Relaxed structures from a DFT study of a stack of HfO2/SiO2 on Si(110)

They can include metastable forms and reference structures, such as a clean host or a free molecule. Learned potentials proposed many of the starting structures, and made any amorphous part.

A periodic cell (H4Hf34O130Si122), relaxed in r2SCAN:
290
Lattice="10.8885 0 0 0 11.549 0 -0.6497 0.8591 35.8661" pbc="T T T"
Si 2.398 5.852 0.16
Si 6.706 7.971 0.249
Si 2.542 9.864 0.242
Si 6.755 3.958 0.331
Si 8.016 5.996 0.26
Si 1.178 7.909 0.31
Si 7.901 10.032 0.328
Si 1.226 0.226 0.549
Si 6.494 0.372 0.513
Si 8.097 2.046 0.504
Si 2.582 2.134 0.455
Si 1.102 3.94 0.523
Si 3.922 5.962 2.072
Si 5.302 7.907 2.174
Si 3.883 9.8 2.217
Si 5.352 4.068 2.261
Si 9.331 5.977 2.26
Si 10.72 7.913 2.275
Si 9.325 9.849 2.26
Si 5.178 0.205 2.393
Si 10.76 0.168 2.441
Si 9.431 2.097 2.406
Si 3.928 2.179 2.363
Si 10.691 4.053 2.433
Si 2.587 5.985 4.107
Si 6.636 0.185 4.237
Si 6.657 4.071 4.218
Si 8.006 5.995 4.2
Si 1.185 7.891 4.203
Si 6.613 7.891 4.154
Si 2.564 9.794 4.193
Si 7.99 9.806 4.204
Si 1.242 0.185 4.295
Si 7.982 2.118 4.25
Si 2.54 2.158 4.258
Si 1.202 4.088 4.296
Si 5.277 0.199 6.146
Si 5.283 4.063 6.129
Si 3.91 5.979 6.089
Si 9.356 5.989 6.134
Si 5.277 7.891 6.092
Si 10.739 7.894 6.147
Si 3.931 9.813 6.124
Si 9.356 9.811 6.14
Si 10.72 0.193 6.155
Si 3.93 2.137 6.15
Si 9.364 2.13 6.173
Si 10.72 4.068 6.213
Si 1.223 0.195 8.028
Si 7.987 5.986 8.042
Si 6.606 7.891 8.027
Si 6.628 0.206 8.068
Si 2.572 2.132 8.072
Si 7.998 2.132 8.103
Si 1.207 4.052 8.137
Si 6.634 4.054 8.059
Si 2.577 5.966 8.065
Si 1.226 7.904 8.062
Si 2.583 9.824 8.067
Si 7.972 9.811 8.063
Si 9.41 6 9.911
Si 10.694 11.731 9.869
Si 3.891 2.141 10.024
Si 9.401 2.126 10.015
Si 5.309 4.031 10.007
Si 3.914 5.934 10.033
Si -0.141 7.921 9.972
Si 5.246 7.888 9.954
Si 3.909 9.83 10.036
Si 9.347 9.819 9.979
Si 5.269 11.756 9.988
Si -0.164 4.076 10.07
Si 6.853 4.024 11.814
Si 8.089 5.999 11.809
Si 6.7 7.879 11.784
Si 1.118 11.736 11.754
Si 2.362 2.173 11.852
Si 1.242 7.873 11.881
Si 8.031 9.825 11.948
Si 6.669 11.775 11.87
Si 8.112 2.061 11.988
Si 2.543 5.945 11.99
Si 2.519 9.849 11.977
Si 1.025 4.075 12.13
Si 5.366 4.1 13.536
Si 5.147 0.444 13.622
Si 3.822 2.345 13.603
Si 5.38 8.008 13.683
Si -0.127 11.715 13.71
Si 4.064 6.01 13.808
Si 9.283 6.003 13.817
Si -0.07 7.788 13.795
Si 9.492 9.691 13.849
Si 4.097 9.927 13.756
Si 9.227 1.901 14.123
Si 10.446 3.997 14.163
O 1.244 11.852 14.676
H 5.849 0.719 14.879
H 8.288 6.222 14.906
O 6.362 8.331 14.961
O 3.272 2.784 15.133
O 5.623 3.952 15.208
O 0.848 7.811 15.196
O 3.496 5.479 15.299
O 8.76 9.338 15.295
O 8.239 1.479 15.405
O 3.857 9.709 15.385
O 0.265 4.235 15.666
Si 4.095 4.033 15.85
Si 7.276 9.229 15.938
O 6.842 10.788 16.111
Si 1.253 11.54 16.251
O 0.427 10.157 16.405
Si 7.611 0.583 16.629
Si 0.925 8.626 16.582
Si 3.446 9.918 16.912
O 2.696 11.358 16.945
O 0.499 1.162 17.007
Si -0.121 4.509 17.203
O 2.418 8.686 17.21
O 4.04 3.923 17.44
O 9.414 5.398 17.356
O 7.191 8.49 17.357
O 6.527 1.415 17.529
O 8.786 11.65 17.642
O -0.053 8.016 17.687
O 10.416 3.177 18.045
O 1.073 5.259 18.007
O 4.536 9.931 18.111
Si 0.474 1.934 18.403
O 7.055 5.885 18.641
Si 8.646 5.76 18.71
O 1.935 2.317 19.011
Si 6.512 1.803 19.112
O 8.983 7.335 19.173
Hf 6.853 7.937 19.187
Si 10.482 8.006 19.243
O 7.31 3.166 19.343
Hf 3.65 3.719 19.356
Hf 9.12 11.137 19.5
O -0.11 1.015 19.642
Si 1.257 5.552 19.614
O 4.774 7.907 19.666
Si 4.228 9.485 19.663
O 5.003 2.06 19.753
O 2.844 5.588 19.854
O 7.715 9.625 19.888
O 7.257 0.614 19.976
O 0.591 6.991 20.002
O 10.382 9.45 19.971
O 9.002 4.988 20.091
O 2.731 9.804 20.126
O 0.585 4.372 20.485
O 5.026 4.779 20.504
Hf 7.002 4.552 20.728
O 5.228 10.122 20.76
O 6.705 6.721 21.015
Hf 1.613 1.469 21.073
O 2.996 2.963 21.145
Hf 4.488 6.639 21.417
O 9.037 11.297 21.538
Hf 6.914 10.766 21.614
O 3.179 12.034 21.787
Hf 10.1 4.664 21.928
Hf 4.592 2.11 21.985
O 3.088 7.967 22.018
O 0.725 11.204 21.991
O 6.394 3.061 22.06
O 9.549 7.446 22.09
Hf 2.49 10 22.139
Hf 9.996 9.435 22.233
O 8.078 5.026 22.535
O 7.799 9.212 22.603
O 5.659 12.013 22.629
O 9.449 2.876 22.683
O 1.017 2.168 22.828
O 3.401 5.576 22.799
Hf 7.737 7.127 22.814
O 0.948 8.785 22.947
O 0.522 5.551 23
O 5.606 7.405 23.103
Hf 10.14 0.882 23.229
Hf 1.784 6.984 23.456
O 3.759 2.892 23.728
Hf 7.583 2.915 23.749
O 3.786 10.024 23.757
O 8.234 0.978 23.89
O 9.797 10.493 23.895
O 5.982 4.688 24.445
Hf 4.015 4.835 24.536
Hf 4.88 8.496 24.62
O 6.289 10.131 24.624
Hf 4.971 11.682 24.578
Hf 1.907 2.298 24.744
O 6.052 1.881 24.794
O 8.338 6.737 24.755
O 3.332 7.128 24.836
O 0.186 1.151 25.011
O 3.129 0.771 25.258
O 2.078 4.28 25.271
O 0.685 6.815 25.364
Hf 8.279 10.545 25.405
O 7.963 3.525 25.647
Hf 7.153 5.452 26.014
O 5.866 7.088 25.998
O 9.721 9.227 26.007
Hf 9.798 7.347 26.124
O 8.87 12.036 26.486
O 3.891 5.418 26.648
O 4.512 9.243 26.601
O 5.272 11.812 26.638
Hf 6.449 2.348 26.739
Hf 1.747 5.68 26.805
O 1.597 2.052 26.886
Hf -0.108 12.071 27.049
O 7.372 9.829 27.066
O 4.4 2.57 27.177
O 8.578 6.146 27.334
Hf 3.255 0.798 27.411
O 6.232 4.281 27.402
O 1.739 10.842 27.376
Hf 4.46 7.343 27.46
O 0.139 4.669 27.565
O 2.447 7.552 27.607
Hf 5.733 10.207 27.922
O -0.123 7.415 27.989
Hf 1.119 9.045 28.262
Hf 4.395 4.181 28.415
O 6.804 1.658 28.526
O -0.432 1.756 28.488
O 2.456 4.56 28.475
O -0.509 10.453 28.465
Hf 1.036 3.046 28.701
O 5.358 8.503 28.941
Hf 9.77 5.675 28.978
O 4.9 6.06 29.027
O 4.297 11.44 29.016
O 2.634 1.837 29.262
O 8.022 11.296 29.641
O 8.251 4.626 29.73
Si 9.487 10.631 29.816
Si 7.303 1.164 29.968
O 0.191 4.341 30.131
O 1.73 8.977 30.075
O 4.687 3.294 30.304
O 9.171 9.158 30.297
Hf 4.103 1.142 30.592
O 8.342 2.192 30.629
Hf 5.352 7.213 30.637
O 9.749 6.741 30.65
O 6.029 0.913 30.924
O -0.494 11.46 30.861
Si 8.17 3.743 31.074
O 7.22 7.513 31.052
Si 8.779 7.895 31.198
O 3.987 8.4 31.37
Si 2.392 8.481 31.486
O 0.419 2.299 31.619
Si 0.05 3.886 31.699
Si 5.187 4.041 31.708
O 4.816 5.587 31.709
O 6.785 3.899 31.884
O 1.798 7.025 31.88
Si -0.235 0.883 32.11
O 9.39 4.078 32.113
O 3.278 11.762 32.11
O 1.105 4.645 32.659
O 9.004 8.354 32.736
O 1.985 9.491 32.671
O 4.416 3.086 32.798
O 9.271 1.107 32.915
Si 2.267 11.014 33.129
O 0.843 11.768 33.096
Si 1.29 6.189 33.157
O -0.178 6.628 33.643
Si 9.584 7.687 34.066
Si 4.347 3.049 34.429
O 2.275 6.408 34.45
Si 8.959 1.153 34.49
O 2.745 10.944 34.69
O 8.133 2.492 34.904
O 2.802 3.061 34.908
O 5.108 4.402 34.929
O 8.421 6.891 34.861
H 5.148 8.805 34.928
O 8.184 11.328 34.893
O 5.029 1.682 34.989
O -0.631 8.838 34.987
O -0.51 1.27 35.215
H -0.497 4.624 35.253

A periodic cell (H4Hf34O130Si122), relaxed in HSE06:
290
Lattice="10.8885 0 0 0 11.549 0 -0.6497 0.8591 35.8661" pbc="T T T"
Si 2.397 5.855 0.186
Si 8.02 5.999 0.299
Si 1.174 7.91 0.331
Si 6.713 7.975 0.274
Si 2.547 9.861 0.255
Si 7.902 10.04 0.346
Si 6.764 3.962 0.367
Si 6.5 0.383 0.531
Si 8.108 2.049 0.529
Si 2.589 2.138 0.478
Si 1.236 0.225 0.569
Si 1.11 3.942 0.552
Si 3.926 5.963 2.091
Si 5.305 7.907 2.192
Si 3.888 9.799 2.229
Si 5.351 4.068 2.284
Si 9.338 5.981 2.287
Si 10.72 7.919 2.293
Si 9.328 9.856 2.274
Si 5.18 0.206 2.407
Si 9.44 2.098 2.429
Si 3.931 2.179 2.386
Si 10.768 0.17 2.458
Si 10.695 4.057 2.456
Si 2.59 5.987 4.118
Si 6.639 0.185 4.245
Si 6.66 4.072 4.233
Si 8.006 5.996 4.216
Si 1.189 7.893 4.214
Si 6.616 7.893 4.167
Si 2.568 9.794 4.202
Si 7.992 9.808 4.213
Si 1.248 0.185 4.311
Si 7.983 2.119 4.263
Si 2.54 2.158 4.273
Si 1.207 4.09 4.313
Si 5.278 0.2 6.148
Si 5.284 4.063 6.136
Si 3.913 5.979 6.096
Si 9.358 5.989 6.142
Si 5.279 7.891 6.1
Si 3.935 9.813 6.128
Si 9.358 9.81 6.144
Si 10.719 0.193 6.162
Si 3.933 2.137 6.158
Si 9.366 2.13 6.18
Si 10.72 4.069 6.223
Si 10.739 7.894 6.152
Si 1.226 0.194 8.028
Si 7.986 5.985 8.043
Si 6.608 7.89 8.031
Si 6.63 0.205 8.064
Si 2.571 2.132 8.073
Si 7.997 2.131 8.105
Si 1.208 4.051 8.14
Si 6.635 4.053 8.061
Si 2.577 5.965 8.065
Si 1.228 7.903 8.061
Si 2.582 9.823 8.064
Si 7.973 9.809 8.061
Si 9.413 5.997 9.902
Si 10.696 11.73 9.864
Si 3.89 2.138 10.021
Si 9.403 2.123 10.011
Si 5.304 4.029 10.001
Si 3.912 5.932 10.029
Si -0.14 7.919 9.965
Si 5.243 7.886 9.95
Si 3.907 9.827 10.028
Si 9.351 9.817 9.969
Si 5.264 11.754 9.973
Si -0.164 4.073 10.067
Si 1.119 11.736 11.749
Si 2.365 2.171 11.848
Si 6.853 4.021 11.796
Si 8.084 5.997 11.79
Si 6.7 7.877 11.774
Si 6.665 11.768 11.845
Si 1.24 7.868 11.871
Si 8.028 9.823 11.927
Si 8.103 2.055 11.973
Si 2.541 5.94 11.983
Si 2.514 9.845 11.961
Si 1.025 4.071 12.123
Si 5.371 4.101 13.52
Si 5.149 0.434 13.595
Si 3.836 2.345 13.591
Si 5.379 8.007 13.671
Si 4.092 9.921 13.732
Si -0.14 11.711 13.693
Si 4.069 6.005 13.791
Si 9.275 5.993 13.792
Si -0.085 7.781 13.775
Si 9.482 9.687 13.827
Si 9.215 1.896 14.103
Si 10.435 3.99 14.139
O 1.221 11.859 14.665
H 5.87 0.68 14.845
H 8.286 6.206 14.885
O 6.344 8.339 14.956
O 3.294 2.785 15.118
O 5.633 3.96 15.187
O 0.82 7.795 15.179
O 3.51 5.477 15.281
O 8.74 9.335 15.263
O 8.242 1.477 15.393
O 3.844 9.706 15.357
O 0.233 4.226 15.648
Si 4.11 4.035 15.835
Si 7.267 9.233 15.926
O 6.847 10.793 16.108
Si 1.243 11.528 16.233
O 0.421 10.144 16.368
Si 7.618 0.586 16.622
Si 0.911 8.616 16.557
Si 3.432 9.901 16.883
O 2.686 11.34 16.92
O 0.502 1.138 17.011
Si -0.145 4.494 17.184
O 2.406 8.67 17.172
O 9.388 5.374 17.348
O 7.186 8.496 17.345
O 4.049 3.921 17.423
O 6.54 1.42 17.523
O 8.789 11.653 17.634
O -0.058 8.025 17.676
O 10.414 3.158 18.023
O 1.041 5.251 17.986
O 4.511 9.912 18.088
Si 0.477 1.925 18.394
O 7.048 5.89 18.639
Si 8.636 5.754 18.703
O 1.932 2.313 19.001
Si 6.521 1.807 19.104
O 8.98 7.329 19.153
Hf 6.854 7.941 19.174
Si 10.478 8.002 19.229
O 7.307 3.172 19.339
Hf 3.652 3.717 19.337
Hf 9.123 11.135 19.488
O -0.105 1.014 19.636
Si 1.239 5.539 19.589
Si 4.226 9.487 19.647
O 5.014 2.06 19.745
O 4.775 7.913 19.665
O 2.824 5.566 19.817
O 7.721 9.627 19.875
O 7.27 0.619 19.964
O 0.582 6.981 19.979
O 10.377 9.44 19.962
O 8.99 4.99 20.085
O 2.739 9.805 20.131
O 0.566 4.371 20.471
O 5.014 4.789 20.498
Hf 6.99 4.557 20.721
O 5.242 10.136 20.718
O 6.698 6.727 21.009
Hf 1.612 1.462 21.064
O 3.001 2.948 21.122
Hf 4.49 6.649 21.417
O 9.037 11.291 21.526
Hf 6.917 10.768 21.594
O 3.173 12.032 21.793
Hf 10.092 4.664 21.922
Hf 4.591 2.104 21.973
O 3.092 7.971 22.023
O 0.722 11.202 21.983
O 6.388 3.067 22.059
O 9.543 7.456 22.1
Hf 2.486 9.999 22.14
Hf 9.993 9.439 22.23
O 8.073 5.034 22.515
O 7.79 9.216 22.592
O 5.658 12.008 22.624
O 9.445 2.887 22.701
O 1.012 2.16 22.815
O 3.398 5.582 22.788
Hf 7.733 7.128 22.808
O 0.948 8.785 22.94
O 0.516 5.555 22.983
O 5.605 7.398 23.1
Hf 10.137 0.883 23.234
Hf 1.78 6.98 23.448
O 3.756 2.895 23.713
Hf 7.573 2.905 23.75
O 3.782 10.019 23.759
O 8.23 0.979 23.878
O 9.794 10.498 23.89
O 5.975 4.682 24.453
Hf 4.01 4.841 24.526
Hf 4.876 8.49 24.619
O 6.277 10.123 24.63
Hf 4.963 11.676 24.573
Hf 1.908 2.299 24.73
O 8.329 6.713 24.75
O 6.051 1.867 24.805
O 3.331 7.11 24.83
O 0.196 1.157 25.005
O 3.127 0.78 25.252
O 2.089 4.279 25.263
O 0.688 6.802 25.358
Hf 8.272 10.533 25.407
O 7.945 3.517 25.648
Hf 7.143 5.443 26.013
O 5.86 7.084 25.998
O 9.676 9.19 25.985
Hf 9.796 7.319 26.114
O 8.9 12.017 26.466
O 4.499 9.226 26.591
O 5.239 11.803 26.633
Hf 6.439 2.343 26.746
O 3.894 5.411 26.651
Hf 1.754 5.676 26.8
O 1.601 2.055 26.881
Hf -0.096 12.075 27.046
O 7.356 9.866 27.081
O 4.408 2.562 27.211
O 8.582 6.131 27.325
Hf 3.246 0.803 27.408
O 6.231 4.271 27.412
O 1.733 10.837 27.372
Hf 4.453 7.337 27.459
O 0.145 4.681 27.572
O 2.44 7.541 27.605
Hf 5.704 10.209 27.912
O -0.132 7.423 27.981
Hf 1.116 9.041 28.271
Hf 4.399 4.189 28.427
O 6.836 1.611 28.506
O -0.424 1.766 28.476
O 2.459 4.557 28.471
O -0.493 10.461 28.486
Hf 1.037 3.053 28.698
O 5.332 8.506 28.934
Hf 9.768 5.68 28.982
O 4.901 6.067 29.03
O 4.281 11.438 29.011
O 2.629 1.836 29.264
O 8.255 4.627 29.732
O 8.059 11.293 29.691
Si 9.53 10.654 29.852
Si 7.316 1.154 29.967
O 0.192 4.344 30.135
O 1.746 8.959 30.074
O 4.677 3.297 30.326
O 9.258 9.189 30.375
Hf 4.101 1.141 30.587
O 8.331 2.199 30.632
O 9.724 6.75 30.645
Hf 5.359 7.231 30.634
O 6.026 0.909 30.898
O -0.448 11.504 30.873
O 7.221 7.587 31.022
Si 8.171 3.747 31.073
Si 8.784 7.915 31.215
O 3.989 8.397 31.384
Si 2.397 8.492 31.496
O 0.43 2.326 31.653
Si 0.05 3.906 31.707
Si 5.193 4.052 31.72
O 4.842 5.6 31.704
O 6.789 3.905 31.882
O 1.792 7.051 31.919
Si -0.214 0.908 32.138
O 9.388 4.088 32.11
O 3.297 11.785 32.129
O 1.101 4.67 32.663
O 1.995 9.524 32.658
O 4.429 3.122 32.83
O 8.977 8.318 32.77
O 9.29 1.112 32.94
Si 2.286 11.033 33.141
O 0.869 11.797 33.118
Si 1.288 6.204 33.185
O -0.179 6.626 33.681
Si 9.577 7.676 34.099
Si 8.966 1.152 34.514
Si 4.36 3.072 34.458
O 2.271 6.415 34.478
O 2.748 10.934 34.703
O 8.152 2.493 34.936
O 2.82 3.078 34.943
O 8.424 6.883 34.904
H 5.164 8.803 34.948
O 8.177 11.335 34.907
O 5.041 1.704 35.011
O 5.121 4.418 34.966
O -0.633 8.83 35.008
O -0.508 1.25 35.245
H -0.486 4.626 35.282
